Relaxed structures from a DFT study of Mg on Al's site in Al2O3 (C2/m)

They can include metastable forms and reference structures, such as a clean host or a free molecule. Learned potentials proposed many of the starting structures, and made any amorphous part.

A periodic cell (Al75MgO114, charge +1, net moment 2 μB), relaxed in HSE06:
190
Lattice="1.3653 11.6324 -5.4461 -10.4372 5.8162 -5.4461 3.1706 7.2702 10.8922" pbc="T T T"
Al -8.413 14.54 -9.285
Al -8.4 17.447 -9.285
O -8.026 11.633 -7.575
O -8.025 14.533 -7.576
O -8.007 17.448 -7.577
Al -5.202 15.995 -7.054
Al -5.209 13.082 -7.041
O -4.265 11.631 -6.767
O -4.274 14.535 -6.759
Al -2.439 14.517 -6.459
Al -8.318 10.172 -6.44
Al -8.338 13.083 -6.438
Al -8.321 15.993 -6.445
O -6.494 10.175 -5.807
O -0.585 11.62 -5.814
O -6.503 13.084 -5.806
O -6.497 15.994 -5.813
O -6.498 18.901 -5.809
O -8.487 8.728 -5.074
O -2.581 10.174 -5.078
O -8.476 11.623 -5.083
O -2.579 13.079 -5.086
O -8.478 14.548 -5.085
O -2.579 15.989 -5.055
Al -0.744 10.166 -4.458
Al -6.651 11.634 -4.451
Al -0.743 13.051 -4.462
Al -6.656 14.54 -4.455
Al -6.668 17.446 -4.452
Al -6.647 5.822 -4.448
Al -6.653 8.725 -4.443
Al -6.66 20.357 -4.447
O -4.811 8.721 -4.122
O 1.097 10.18 -4.131
O -4.814 11.637 -4.129
O 1.098 13.084 -4.131
O -4.819 14.536 -4.123
O -4.832 17.439 -4.118
Al -3.871 7.269 -3.833
Al -3.882 10.18 -3.839
Al -3.874 13.086 -3.845
Al -3.896 15.989 -3.84
O -6.965 4.363 -3.316
O -6.965 7.27 -3.314
O -1.053 8.721 -3.324
O -6.966 10.184 -3.314
O -1.062 11.618 -3.324
O -6.977 13.09 -3.314
O -1.042 14.515 -3.34
O -6.976 15.993 -3.316
O -6.974 18.902 -3.318
O -6.971 21.813 -3.314
O -3.416 18.903 -2.159
O -3.512 4.339 -2.133
O -3.459 7.269 -2.126
O -3.508 10.199 -2.13
O -3.472 13.106 -2.14
O -3.437 16.021 -2.143
Al -0.658 5.791 -1.618
Al -6.565 7.272 -1.607
Al -0.66 8.738 -1.62
Al -6.563 10.187 -1.61
Al -0.647 11.636 -1.629
Al -6.559 13.102 -1.612
Al -0.661 14.532 -1.629
Al -6.563 16.004 -1.614
Al -6.571 18.903 -1.615
Al -6.563 21.804 -1.611
Al -0.625 17.43 -1.45
O 0.282 4.342 -1.315
O -5.634 5.813 -1.322
O 0.241 7.266 -1.291
O -5.635 8.731 -1.321
O 0.281 10.187 -1.316
O -5.633 11.646 -1.315
O 0.279 13.089 -1.33
O -5.616 14.557 -1.332
O 0.292 15.976 -1.305
O -5.616 17.457 -1.337
O -5.616 20.349 -1.337
Al -3.795 5.81 -1.001
Al -3.795 8.73 -1
Al -3.8 11.658 -1.018
Al 2.116 13.084 -0.997
Al -3.78 14.552 -0.997
Al -3.791 17.456 -0.991
Al -3.79 20.353 -0.99
O -1.953 2.869 -0.391
O -1.968 5.686 -0.413
O -1.968 8.85 -0.413
O -7.851 10.181 -0.356
O -1.954 11.67 -0.393
O -7.846 13.095 -0.359
O -1.95 14.557 -0.374
O -1.967 17.458 -0.329
O -4.002 7.269 0.347
O -3.943 10.183 0.391
O 1.943 11.628 0.369
O -3.941 13.098 0.357
O 1.957 14.544 0.367
O -3.943 16.001 0.359
O -3.95 18.903 0.357
O -3.944 21.807 0.36
Al -2.101 4.261 0.888
Mg -2.062 7.269 0.855
Al -2.102 10.278 0.887
Al -8.013 11.633 1.004
Al -2.11 13.12 0.987
Al -2.122 16 1.017
Al -2.134 18.905 1.04
O -0.294 4.386 1.344
O -6.193 8.733 1.331
O -0.296 10.156 1.343
O -6.176 11.64 1.329
O -0.273 13.093 1.312
O -6.168 14.54 1.32
O -0.275 16.006 1.319
O -6.17 17.445 1.315
O -0.277 18.899 1.312
O -6.174 20.356 1.313
O -0.205 7.271 1.406
Al 0.658 2.908 1.616
Al 0.706 5.817 1.633
Al -5.275 7.269 1.586
Al 0.705 8.726 1.632
Al -5.257 10.184 1.609
Al 0.652 11.635 1.615
Al -5.23 13.089 1.61
Al 0.662 14.547 1.61
Al -5.236 15.994 1.611
Al 0.672 17.451 1.628
Al -5.247 18.902 1.61
O -2.408 11.659 2.105
O -2.429 14.552 2.132
O -2.442 17.45 2.148
O -2.443 20.359 2.146
O -2.395 5.688 2.215
O -2.396 8.853 2.214
O 1.064 2.91 3.318
O 1.08 5.805 3.343
O 1.079 8.742 3.342
O -4.798 10.155 3.306
O 1.059 11.637 3.317
O -4.822 13.078 3.314
O 1.059 14.543 3.315
O -4.834 15.989 3.317
O 1.063 17.446 3.327
O 1.057 20.34 3.319
Al -2.031 11.649 3.819
Al -2.029 14.546 3.842
Al -2.028 17.446 3.852
Al -1.992 8.75 3.995
O -1.085 7.274 4.116
O -1.075 10.204 4.14
O -6.976 11.617 4.115
O -1.093 13.093 4.122
O -6.982 14.524 4.12
O -1.09 15.995 4.127
Al 0.774 4.352 4.466
Al 0.785 7.274 4.459
Al 0.772 10.195 4.466
Al -5.138 11.631 4.453
Al 0.747 13.093 4.452
Al -5.146 14.535 4.451
Al 0.748 15.99 4.456
Al 0.746 18.892 4.459
O -3.333 8.716 5.117
O 2.59 10.186 5.084
O -3.315 11.623 5.075
O 2.58 13.085 5.076
O -3.323 14.542 5.084
O 2.583 15.989 5.077
O 0.588 5.824 5.817
O 0.59 8.722 5.816
O 0.593 11.631 5.815
O -5.302 13.081 5.809
O 0.593 14.538 5.813
Al 2.43 8.722 6.446
Al 2.426 11.632 6.439
Al 2.423 14.536 6.439
Al -3.491 10.185 6.463
O -1.645 10.162 6.76
O -1.638 13.086 6.767
Al -0.713 11.625 7.05
Al -0.697 8.717 7.066
O 2.108 7.269 7.579
O 2.112 10.174 7.571
O 2.12 13.08 7.57
Al 2.518 7.255 9.282
Al 2.527 10.159 9.267

A periodic cell (Al75MgO114, net moment 1 μB), relaxed in HSE06:
190
Lattice="1.3653 11.6324 -5.4461 -10.4372 5.8162 -5.4461 3.1706 7.2702 10.8922" pbc="T T T"
Al -8.403 17.447 -9.281
O -8.045 11.647 -7.574
O -8.024 14.549 -7.58
O -8.03 17.446 -7.57
Al -5.182 13.092 -7.074
Al -5.192 15.996 -7.065
O -4.255 11.64 -6.761
O -4.254 14.543 -6.768
Al -8.343 13.103 -6.46
Al -8.328 10.169 -6.438
Al -2.417 14.539 -6.442
Al -8.33 16.001 -6.442
O -6.505 10.293 -5.842
O -0.588 11.635 -5.814
O -6.491 13.12 -5.838
O -6.491 16.002 -5.817
O -6.492 18.909 -5.804
O -8.556 8.745 -5.13
O -2.566 10.195 -5.087
O -8.482 11.643 -5.054
O -2.586 13.082 -5.075
O -8.483 14.547 -5.085
O -2.576 15.993 -5.076
Al -6.635 11.719 -4.557
Al -6.656 5.803 -4.451
Mg -6.628 8.659 -4.506
Al -0.743 10.181 -4.455
Al -0.752 13.084 -4.451
Al -6.648 14.572 -4.462
Al -6.651 17.457 -4.454
Al -6.662 20.35 -4.433
O -4.724 8.742 -4.064
O 1.088 10.179 -4.123
O -4.824 11.616 -4.102
O 1.082 13.076 -4.117
O -4.806 14.546 -4.131
O -4.812 17.453 -4.118
Al -3.855 7.266 -3.819
Al -3.824 10.183 -3.817
Al -3.878 13.09 -3.831
Al -3.872 16 -3.836
O -6.958 4.331 -3.321
O -7.02 7.147 -3.27
O -1.073 8.729 -3.317
O -1.068 11.632 -3.314
O -6.942 13.11 -3.341
O -1.067 14.54 -3.317
O -6.963 16.005 -3.319
O -6.969 18.903 -3.311
O -6.978 21.807 -3.308
O -6.942 10.313 -3.223
O -3.465 4.358 -2.127
O -3.455 7.26 -2.109
O -3.454 10.198 -2.103
O -3.473 13.092 -2.129
O -3.474 15.998 -2.13
O -3.48 18.904 -2.127
Al -0.674 5.821 -1.614
Al -6.567 7.244 -1.614
Al -0.673 8.732 -1.611
Al -0.656 11.64 -1.611
Al -6.564 13.097 -1.63
Al -0.666 14.544 -1.613
Al -6.564 15.998 -1.612
Al -0.667 17.45 -1.61
Al -6.565 18.899 -1.605
Al -6.573 21.804 -1.604
Al -6.522 10.192 -1.449
O 0.262 4.373 -1.331
O -5.614 5.804 -1.295
O 0.257 7.278 -1.315
O -5.627 8.717 -1.331
O 0.266 10.181 -1.316
O -5.609 11.654 -1.305
O 0.28 13.097 -1.326
O -5.626 14.545 -1.328
O 0.274 15.997 -1.328
O -5.628 17.448 -1.321
O -5.632 20.353 -1.323
Al -3.783 5.809 -0.988
Al -3.772 8.721 -0.992
Al -3.763 11.647 -0.979
Al 2.122 13.089 -1.004
Al -3.785 14.547 -0.993
Al -3.789 17.45 -0.993
Al -3.791 20.354 -0.987
O -1.956 2.904 -0.363
O -1.957 5.817 -0.357
O -1.956 8.73 -0.356
O -1.946 11.643 -0.358
O -7.852 13.077 -0.376
O -1.956 14.543 -0.369
O -1.957 17.449 -0.367
O -7.872 10.177 -0.334
O -3.947 7.278 0.375
O -3.948 10.181 0.374
O 1.957 11.635 0.367
O -3.942 13.088 0.368
O 1.953 14.542 0.359
O -3.944 15.994 0.365
O -3.949 18.898 0.369
O -3.949 21.795 0.365
Al -2.121 4.362 0.997
Al -2.121 7.273 1
Al -2.111 10.179 1.004
Al -8.027 11.634 1.013
Al -2.109 13.087 1
Al -2.113 15.994 0.998
Al -2.112 18.898 0.992
O -0.29 4.367 1.329
O -0.281 7.278 1.329
O -6.178 8.731 1.316
O -0.271 10.18 1.326
O -6.182 11.618 1.309
O -0.269 13.084 1.319
O -6.175 14.539 1.31
O -0.271 15.994 1.315
O -6.177 17.446 1.318
O -0.268 18.903 1.317
O -6.183 20.36 1.318
Al 0.646 2.903 1.586
Al 0.639 5.821 1.607
Al -5.243 7.274 1.614
Al 0.664 8.727 1.61
Al -5.233 10.177 1.629
Al 0.666 11.633 1.613
Al -5.25 13.079 1.599
Al 0.659 14.54 1.61
Al -5.239 15.993 1.608
Al 0.659 17.447 1.61
Al -5.25 18.904 1.61
Al -5.243 21.811 1.604
O -2.435 5.819 2.133
O -2.429 8.726 2.135
O -2.426 11.631 2.133
O -2.415 14.538 2.123
O -2.417 17.449 2.128
O -2.423 20.349 2.122
O 1.083 2.927 3.298
O 1.091 5.8 3.306
O 1.072 8.719 3.314
O -4.842 10.171 3.326
O 1.073 11.628 3.317
O -4.872 13.064 3.3
O 1.057 14.542 3.316
O -4.826 15.995 3.307
O 1.054 17.443 3.316
O 1.066 20.354 3.317
Al -2.021 8.719 3.839
Al -2.027 11.626 3.842
Al -2.029 14.52 3.833
Al -2.033 17.458 3.841
O -1.08 7.262 4.117
O -1.084 10.172 4.123
O -7.003 11.621 4.122
O -1.077 13.073 4.116
O -6.995 14.537 4.111
O -1.113 15.991 4.141
Al -5.149 14.532 4.444
Al 0.738 4.358 4.454
Al 0.759 7.271 4.452
Al 0.753 10.178 4.451
Al -5.159 11.63 4.455
Al 0.751 13.083 4.452
Al 0.736 15.991 4.457
Al 0.754 18.901 4.45
O -3.339 14.422 5.017
O -3.318 8.712 5.078
O 2.581 10.174 5.078
O -3.322 11.602 5.079
O 2.58 13.083 5.08
O 2.573 15.993 5.083
O 0.589 5.815 5.807
O 0.598 8.717 5.809
O 0.595 11.625 5.812
O -5.329 13.056 5.799
O 0.596 14.533 5.808
Al 2.425 8.727 6.44
Al -3.474 10.17 6.432
Al 2.42 11.632 6.443
Al 2.417 14.543 6.438
O -1.63 10.172 6.765
O -1.628 13.085 6.772
Al -0.695 8.722 7.056
Al -0.7 11.63 7.058
O 2.108 7.269 7.573
O 2.109 10.176 7.575
O 2.104 13.09 7.572
Al 2.513 7.267 9.282
Al 2.512 10.179 9.283

A periodic cell (Al75MgO114, charge -1), relaxed in HSE06:
190
Lattice="1.3653 11.6324 -5.4461 -10.4372 5.8162 -5.4461 3.1706 7.2702 10.8922" pbc="T T T"
Al -8.416 14.54 -9.283
Al -8.405 17.447 -9.279
O -8.041 11.646 -7.589
O -8.026 14.542 -7.576
O -8.042 17.438 -7.566
Al -5.196 13.087 -7.053
Al -5.192 15.996 -7.063
O -4.248 11.64 -6.775
O -4.254 14.54 -6.767
Al -8.317 10.172 -6.438
Al -8.333 13.083 -6.442
Al -2.415 14.537 -6.438
Al -8.335 15.991 -6.438
O -6.51 10.288 -5.861
O -0.584 11.634 -5.815
O -6.494 13.117 -5.819
O -6.492 16.001 -5.819
O -6.495 18.901 -5.804
O -8.568 8.724 -5.156
O -2.564 10.194 -5.087
O -8.502 11.668 -5.093
O -2.572 13.093 -5.079
O -8.488 14.555 -5.083
O -2.569 15.993 -5.074
Al -0.747 10.182 -4.457
Al -6.656 11.629 -4.452
Al -0.741 13.088 -4.452
Al -6.646 14.546 -4.464
Al -6.651 17.451 -4.457
Al -6.654 20.354 -4.457
Al -6.658 5.819 -4.449
Mg -6.647 8.725 -4.426
O -4.704 8.725 -4.084
O 1.086 10.177 -4.123
O -4.795 11.637 -4.12
O 1.089 13.081 -4.118
O -4.801 14.547 -4.128
O -4.809 17.451 -4.117
Al -3.849 7.264 -3.821
Al -3.847 10.185 -3.821
Al -3.87 13.09 -3.835
Al -3.868 15.999 -3.836
O -6.956 4.333 -3.32
O -7.032 7.14 -3.258
O -1.071 8.726 -3.322
O -7.032 10.309 -3.26
O -1.064 11.635 -3.317
O -6.956 13.117 -3.325
O -1.059 14.542 -3.316
O -6.959 16 -3.322
O -6.966 18.902 -3.317
O -6.97 21.804 -3.319
O -3.465 4.356 -2.126
O -3.452 7.255 -2.108
O -3.453 10.196 -2.107
O -3.467 13.095 -2.126
O -3.471 15.998 -2.129
O -3.477 18.903 -2.126
Al -0.666 5.82 -1.615
Al -6.562 7.253 -1.608
Al -0.679 8.728 -1.614
Al -6.563 10.195 -1.61
Al -0.668 11.635 -1.61
Al -6.56 13.084 -1.622
Al -0.662 14.542 -1.61
Al -6.563 15.991 -1.617
Al -0.66 17.452 -1.608
Al -6.564 18.895 -1.614
Al -6.573 21.802 -1.614
O 0.267 4.371 -1.344
O -5.612 5.805 -1.292
O 0.257 7.28 -1.325
O -5.633 8.725 -1.33
O 0.257 10.178 -1.317
O -5.614 11.645 -1.296
O 0.266 13.087 -1.315
O -5.624 14.541 -1.324
O 0.269 15.996 -1.315
O -5.626 17.444 -1.325
O -5.633 20.35 -1.325
Al -3.78 5.81 -0.985
Al -3.792 8.725 -0.999
Al -3.784 11.641 -0.985
Al 2.112 13.085 -1.002
Al -3.785 14.544 -0.993
Al -3.786 17.449 -0.993
Al -3.793 20.357 -0.989
O -1.947 2.908 -0.365
O -1.952 5.814 -0.358
O -1.961 8.728 -0.358
O -7.861 10.178 -0.36
O -1.955 11.641 -0.356
O -7.858 13.085 -0.375
O -1.955 14.544 -0.365
O -1.956 17.45 -0.367
O -3.944 7.273 0.376
O -3.946 10.18 0.377
O 1.952 11.632 0.37
O -3.943 13.092 0.372
O 1.953 14.538 0.364
O -3.943 15.995 0.363
O -3.949 18.899 0.366
O -3.953 21.795 0.367
Al -2.105 4.364 0.998
Al -2.114 7.273 0.998
Al -2.118 10.18 1
Al -8.02 11.625 0.989
Al -2.113 13.089 1.002
Al -2.112 15.994 1.001
Al -2.113 18.9 0.998
O -0.275 4.368 1.33
O -0.277 7.273 1.328
O -6.178 8.723 1.321
O -0.278 10.18 1.327
O -6.183 11.626 1.319
O -0.272 13.086 1.324
O -6.177 14.54 1.307
O -0.271 15.994 1.32
O -6.178 17.445 1.307
O -0.269 18.902 1.321
O -6.183 20.359 1.31
Al 0.671 2.908 1.591
Al 0.669 5.818 1.612
Al -5.24 7.272 1.613
Al 0.66 8.726 1.609
Al -5.245 10.177 1.614
Al 0.661 11.632 1.612
Al -5.249 13.082 1.605
Al 0.663 14.54 1.611
Al -5.24 15.993 1.604
Al 0.662 17.447 1.613
Al -5.252 18.903 1.604
O -2.429 5.819 2.134
O -2.428 8.727 2.135
O -2.427 11.634 2.135
O -2.416 14.54 2.129
O -2.416 17.45 2.127
O -2.422 20.35 2.13
O 1.046 2.907 3.312
O 1.034 5.827 3.325
O 1.056 8.727 3.317
O -4.848 10.172 3.319
O 1.066 11.63 3.316
O -4.867 13.07 3.305
O 1.061 14.543 3.316
O -4.824 15.994 3.296
O 1.063 17.444 3.317
O 1.074 20.355 3.318
Al -2.03 8.728 3.84
Al -2.031 11.635 3.844
Al -2.037 14.531 3.846
Al -2.036 17.461 3.844
O -1.097 7.276 4.132
O -1.091 10.18 4.126
O -7.005 11.619 4.121
O -1.08 13.08 4.119
O -6.996 14.53 4.101
O -1.105 15.996 4.128
Al 0.749 4.361 4.442
Al 0.745 7.272 4.453
Al 0.749 10.179 4.451
Al -5.16 11.634 4.454
Al 0.75 13.087 4.451
Al -5.145 14.545 4.456
Al 0.735 15.994 4.458
Al 0.754 18.901 4.453
O -3.34 14.431 5.034
O -3.324 8.718 5.082
O 2.58 10.174 5.073
O -3.325 11.602 5.079
O 2.582 13.077 5.074
O 2.576 15.99 5.078
O 0.589 5.816 5.815
O 0.593 8.721 5.812
O 0.594 11.624 5.812
O -5.331 13.05 5.802
O 0.604 14.523 5.804
Al 2.423 8.721 6.436
Al -3.478 10.172 6.438
Al 2.421 11.629 6.439
Al 2.419 14.541 6.434
O -1.631 10.171 6.767
O -1.626 13.082 6.774
Al -0.698 8.721 7.06
Al -0.702 11.628 7.06
O 2.108 7.264 7.567
O 2.111 10.174 7.571
O 2.107 13.087 7.568
Al 2.512 7.263 9.274
Al 2.52 10.176 9.281

A periodic cell (Al75MgO114, charge +1, net moment 2 μB), relaxed in DD-r2SCAN (33.2% exact exchange):
190
Lattice="1.3586 11.5454 -5.41 -10.3475 5.7727 -5.41 3.1359 7.2159 10.82" pbc="T T T"
Al -8.335 14.431 -9.224
Al -8.322 17.317 -9.224
O -7.952 11.546 -7.525
O -7.951 14.424 -7.527
O -7.932 17.317 -7.528
Al -5.165 12.984 -6.993
Al -5.159 15.875 -7.008
O -4.225 11.544 -6.724
O -4.234 14.427 -6.716
Al -8.245 10.095 -6.397
Al -8.265 12.985 -6.394
Al -2.415 14.409 -6.416
Al -8.248 15.874 -6.403
O -6.436 10.099 -5.766
O -0.576 11.532 -5.774
O -6.446 12.986 -5.766
O -6.44 15.873 -5.773
O -6.439 18.76 -5.769
O -8.407 11.536 -5.051
O -2.557 12.981 -5.054
O -8.409 14.438 -5.053
O -8.415 8.661 -5.044
O -2.559 10.098 -5.046
O -2.553 15.87 -5.021
Al -6.591 5.778 -4.42
Al -6.597 8.659 -4.414
Al -0.737 10.09 -4.43
Al -6.596 11.546 -4.422
Al -0.735 12.952 -4.433
Al -6.602 14.43 -4.426
Al -6.613 17.315 -4.424
Al -6.605 20.204 -4.418
O -4.77 8.655 -4.092
O 1.089 10.104 -4.102
O -4.773 11.549 -4.1
O 1.09 12.986 -4.103
O -4.78 14.426 -4.095
O -4.792 17.308 -4.09
Al -3.834 7.214 -3.806
Al -3.846 10.103 -3.813
Al -3.838 12.988 -3.819
Al -3.861 15.868 -3.814
O -6.911 4.331 -3.293
O -6.911 7.215 -3.292
O -1.048 8.656 -3.302
O -6.912 10.107 -3.292
O -1.056 11.532 -3.303
O -6.923 12.991 -3.292
O -1.037 14.408 -3.319
O -6.922 15.873 -3.295
O -6.919 18.761 -3.296
O -6.918 21.65 -3.292
O -3.478 4.306 -2.119
O -3.426 7.215 -2.111
O -3.475 10.123 -2.115
O -3.439 13.009 -2.126
O -3.403 15.902 -2.13
O -3.38 18.762 -2.146
Al -0.654 5.747 -1.61
Al -6.515 7.218 -1.597
Al -0.656 8.673 -1.611
Al -6.513 10.11 -1.599
Al -0.642 11.55 -1.62
Al -6.507 13.004 -1.602
Al -0.659 14.423 -1.619
Al -6.513 15.884 -1.604
Al -6.521 18.762 -1.605
Al -6.512 21.64 -1.601
Al -0.615 17.301 -1.423
O 0.281 4.308 -1.31
O -5.587 5.77 -1.314
O 0.239 7.211 -1.284
O -5.588 8.666 -1.313
O 0.28 10.111 -1.311
O -5.586 11.558 -1.308
O 0.278 12.991 -1.324
O -5.57 14.448 -1.325
O 0.292 15.856 -1.302
O -5.571 17.327 -1.331
O -5.57 20.197 -1.33
Al -3.764 5.766 -0.993
Al -3.764 8.665 -0.991
Al -3.769 11.572 -1.011
Al 2.101 12.986 -0.991
Al -3.748 14.446 -0.993
Al -3.76 17.326 -0.987
Al -3.759 20.201 -0.986
O -1.936 2.844 -0.389
O -1.95 5.642 -0.408
O -1.949 8.786 -0.407
O -7.787 10.105 -0.351
O -1.937 11.586 -0.391
O -7.781 12.997 -0.354
O -1.933 14.45 -0.369
O -1.951 17.328 -0.322
O -3.97 7.214 0.346
O -3.91 10.106 0.39
O 1.925 11.541 0.363
O -3.911 13.001 0.352
O 1.939 14.435 0.362
O -3.913 15.881 0.354
O -3.921 18.761 0.353
O -3.915 21.643 0.356
Mg -2.044 7.215 0.832
Al -2.08 4.222 0.874
Al -2.081 10.209 0.874
Al -7.951 11.546 0.996
Al -2.097 13.024 0.979
Al -2.109 15.88 1.012
Al -2.122 18.764 1.036
O -0.296 4.352 1.342
O -6.146 8.669 1.324
O -0.297 10.081 1.34
O -6.129 11.554 1.322
O -0.274 12.995 1.305
O -6.121 14.431 1.313
O -0.276 15.888 1.312
O -6.124 17.314 1.308
O -0.278 18.757 1.305
O -6.127 20.204 1.306
O -0.213 7.216 1.407
Al 0.653 2.889 1.603
Al 0.698 5.773 1.622
Al -5.234 7.214 1.575
Al 0.697 8.661 1.621
Al -5.215 10.11 1.6
Al 0.647 11.546 1.603
Al -5.187 12.992 1.599
Al 0.657 14.438 1.598
Al -5.193 15.875 1.6
Al 0.668 17.32 1.619
Al -5.204 18.761 1.599
O -2.396 11.569 2.09
O -2.416 14.443 2.119
O -2.431 17.32 2.135
O -2.432 20.207 2.134
O -2.385 5.66 2.206
O -2.385 8.772 2.205
O 1.059 2.887 3.294
O 1.074 5.761 3.32
O 1.073 8.677 3.319
O -4.756 10.078 3.283
O 1.053 11.551 3.293
O -4.781 12.98 3.291
O 1.051 14.435 3.292
O -4.794 15.869 3.294
O 1.055 17.316 3.305
O 1.048 20.188 3.298
Al -2.022 11.562 3.792
Al -2.02 14.437 3.817
Al -2.019 17.316 3.827
Al -1.976 8.684 3.986
O -1.075 7.22 4.089
O -1.069 10.129 4.106
O -6.923 11.53 4.085
O -1.087 12.995 4.092
O -6.928 14.414 4.09
O -1.085 15.876 4.098
Al 0.765 4.318 4.435
Al 0.779 7.219 4.428
Al 0.763 10.12 4.434
Al -5.1 11.542 4.421
Al 0.737 12.994 4.422
Al -5.107 14.425 4.422
Al 0.738 15.87 4.428
Al 0.735 18.75 4.431
O -3.291 11.535 5.044
O 2.554 12.988 5.044
O 2.558 15.87 5.046
O -3.311 8.65 5.088
O 2.564 10.11 5.052
O -3.299 14.432 5.052
O 0.576 5.78 5.776
O 0.577 8.657 5.774
O 0.581 11.544 5.773
O -5.266 12.982 5.767
O 0.58 14.429 5.772
Al 2.403 8.657 6.402
Al -3.471 10.11 6.421
Al 2.398 11.545 6.395
Al 2.395 14.427 6.395
O -1.638 10.084 6.716
O -1.632 12.987 6.724
Al -0.694 8.652 7.021
Al -0.711 11.537 7.003
O 2.078 7.215 7.528
O 2.081 10.098 7.519
O 2.09 12.982 7.519
Al 2.485 7.2 9.22
Al 2.496 10.082 9.203

A periodic cell (Al75MgO114, net moment 1 μB), relaxed in DD-r2SCAN (33.2% exact exchange):
190
Lattice="1.3586 11.5454 -5.41 -10.3475 5.7727 -5.41 3.1359 7.2159 10.82" pbc="T T T"
Al -8.323 17.316 -9.22
O -7.968 11.559 -7.523
O -7.949 14.44 -7.531
O -7.954 17.316 -7.52
Al -5.136 12.995 -7.03
Al -5.147 15.876 -7.019
O -4.215 11.552 -6.719
O -4.213 14.434 -6.726
Al -8.254 10.093 -6.393
Al -8.27 13.005 -6.417
Al -2.391 14.43 -6.399
Al -8.256 15.882 -6.4
O -6.445 10.215 -5.798
O -0.578 11.547 -5.774
O -6.431 13.024 -5.801
O -6.432 15.882 -5.777
O -6.432 18.768 -5.764
O -8.481 8.679 -5.095
O -2.543 10.118 -5.056
O -8.41 14.438 -5.054
O -8.407 11.556 -5.019
O -2.561 12.984 -5.045
O -2.553 15.873 -5.045
Mg -6.569 8.586 -4.484
Al -6.572 11.638 -4.536
Al -6.599 5.758 -4.423
Al -0.735 10.105 -4.426
Al -0.744 12.986 -4.423
Al -6.591 14.465 -4.433
Al -6.594 17.326 -4.425
Al -6.606 20.197 -4.402
O 1.082 10.102 -4.094
O -4.784 11.529 -4.069
O 1.076 12.978 -4.089
O -4.765 14.436 -4.102
O -4.771 17.322 -4.09
O -4.686 8.677 -4.03
Al -3.82 7.213 -3.795
Al -3.788 10.108 -3.792
Al -3.841 12.991 -3.807
Al -3.835 15.88 -3.811
O -6.904 4.298 -3.299
O -1.065 8.663 -3.295
O -1.062 11.545 -3.292
O -6.887 13.01 -3.32
O -1.06 14.431 -3.295
O -6.908 15.885 -3.297
O -6.913 18.761 -3.288
O -6.924 21.644 -3.285
O -6.965 7.093 -3.25
O -6.888 10.226 -3.194
O -3.43 4.325 -2.114
O -3.419 7.204 -2.097
O -3.419 10.121 -2.089
O -3.437 12.994 -2.116
O -3.44 15.878 -2.117
O -3.446 18.762 -2.114
Al -0.67 5.777 -1.603
Al -6.515 7.19 -1.605
Al -0.668 8.667 -1.601
Al -0.652 11.553 -1.6
Al -6.512 12.999 -1.62
Al -0.663 14.435 -1.603
Al -6.512 15.878 -1.601
Al -0.664 17.319 -1.6
Al -6.513 18.758 -1.595
Al -6.521 21.641 -1.593
Al -6.461 10.113 -1.418
O 0.263 4.34 -1.323
O -5.567 5.761 -1.29
O 0.257 7.223 -1.308
O -5.576 8.649 -1.324
O 0.265 10.105 -1.31
O -5.56 11.568 -1.301
O 0.279 12.999 -1.32
O -5.579 14.435 -1.322
O 0.273 15.878 -1.321
O -5.58 17.317 -1.314
O -5.584 20.201 -1.316
Al -3.75 5.765 -0.982
Al -3.737 8.654 -0.987
Al -3.728 11.56 -0.974
Al 2.106 12.993 -0.998
Al -3.753 14.438 -0.987
Al -3.757 17.319 -0.987
Al -3.758 20.201 -0.98
O -1.939 2.882 -0.359
O -1.94 5.773 -0.352
O -1.939 8.665 -0.352
O -1.929 11.555 -0.354
O -7.786 12.979 -0.371
O -1.939 14.434 -0.365
O -1.94 17.318 -0.362
O -7.807 10.101 -0.328
O -3.916 7.223 0.369
O -3.919 10.105 0.368
O 1.94 11.549 0.362
O -3.911 12.989 0.362
O 1.935 14.433 0.354
O -3.913 15.874 0.36
O -3.919 18.757 0.364
O -3.919 21.632 0.36
Al -2.105 4.329 0.989
Al -2.106 7.218 0.993
Al -2.096 10.103 0.996
Al -7.965 11.547 1.008
Al -2.094 12.989 0.993
Al -2.099 15.874 0.99
Al -2.097 18.757 0.984
O -0.289 4.334 1.321
O -0.282 7.225 1.321
O -6.13 8.667 1.309
O -0.271 10.104 1.319
O -6.133 11.529 1.301
O -0.269 12.987 1.312
O -6.127 14.43 1.303
O -0.272 15.874 1.308
O -6.129 17.315 1.311
O -0.269 18.761 1.309
O -6.134 20.207 1.311
Al 0.641 2.88 1.576
Al 0.634 5.779 1.597
Al -5.198 7.22 1.602
Al 0.66 8.662 1.598
Al -5.187 10.1 1.62
Al 0.662 11.546 1.602
Al -5.206 12.981 1.588
Al 0.655 14.431 1.599
Al -5.195 15.873 1.598
Al 0.654 17.317 1.599
Al -5.205 18.762 1.6
Al -5.199 21.648 1.593
O -2.421 5.775 2.119
O -2.416 8.661 2.121
O -2.413 11.544 2.119
O -2.402 14.429 2.108
O -2.404 17.319 2.115
O -2.41 20.196 2.107
O 1.077 2.907 3.275
O 1.085 5.756 3.282
O 1.066 8.653 3.291
O -4.8 10.094 3.305
O 1.066 11.541 3.294
O -4.831 12.966 3.277
O 1.05 14.433 3.293
O -4.785 15.875 3.285
O 1.047 17.313 3.293
O 1.058 20.201 3.294
Al -2.011 8.654 3.813
Al -2.016 11.539 3.816
Al -2.017 14.411 3.806
Al -2.022 17.326 3.815
O -1.074 7.208 4.087
O -1.078 10.095 4.093
O -6.949 11.534 4.092
O -1.071 12.974 4.086
O -6.941 14.429 4.082
O -1.106 15.871 4.111
Al 0.728 4.326 4.423
Al 0.75 7.214 4.421
Al 0.745 10.101 4.421
Al -5.12 11.543 4.425
Al 0.742 12.985 4.423
Al -5.11 14.422 4.415
Al 0.728 15.871 4.428
Al 0.745 18.759 4.421
O -3.294 8.646 5.046
O 2.557 10.097 5.046
O -3.298 11.515 5.047
O 2.556 12.985 5.048
O -3.314 14.312 4.983
O 2.549 15.873 5.052
O 0.578 5.772 5.766
O 0.587 8.651 5.767
O 0.584 11.538 5.771
O -5.292 12.958 5.758
O 0.584 14.424 5.767
Al 2.399 8.662 6.396
Al -3.453 10.094 6.388
Al 2.394 11.545 6.399
Al 2.39 14.433 6.395
O -1.623 10.096 6.722
O -1.622 12.987 6.728
Al -0.692 8.656 7.008
Al -0.698 11.543 7.01
O 2.08 7.215 7.524
O 2.082 10.1 7.524
O 2.076 12.991 7.522
Al 2.482 7.213 9.221
Al 2.481 10.103 9.221
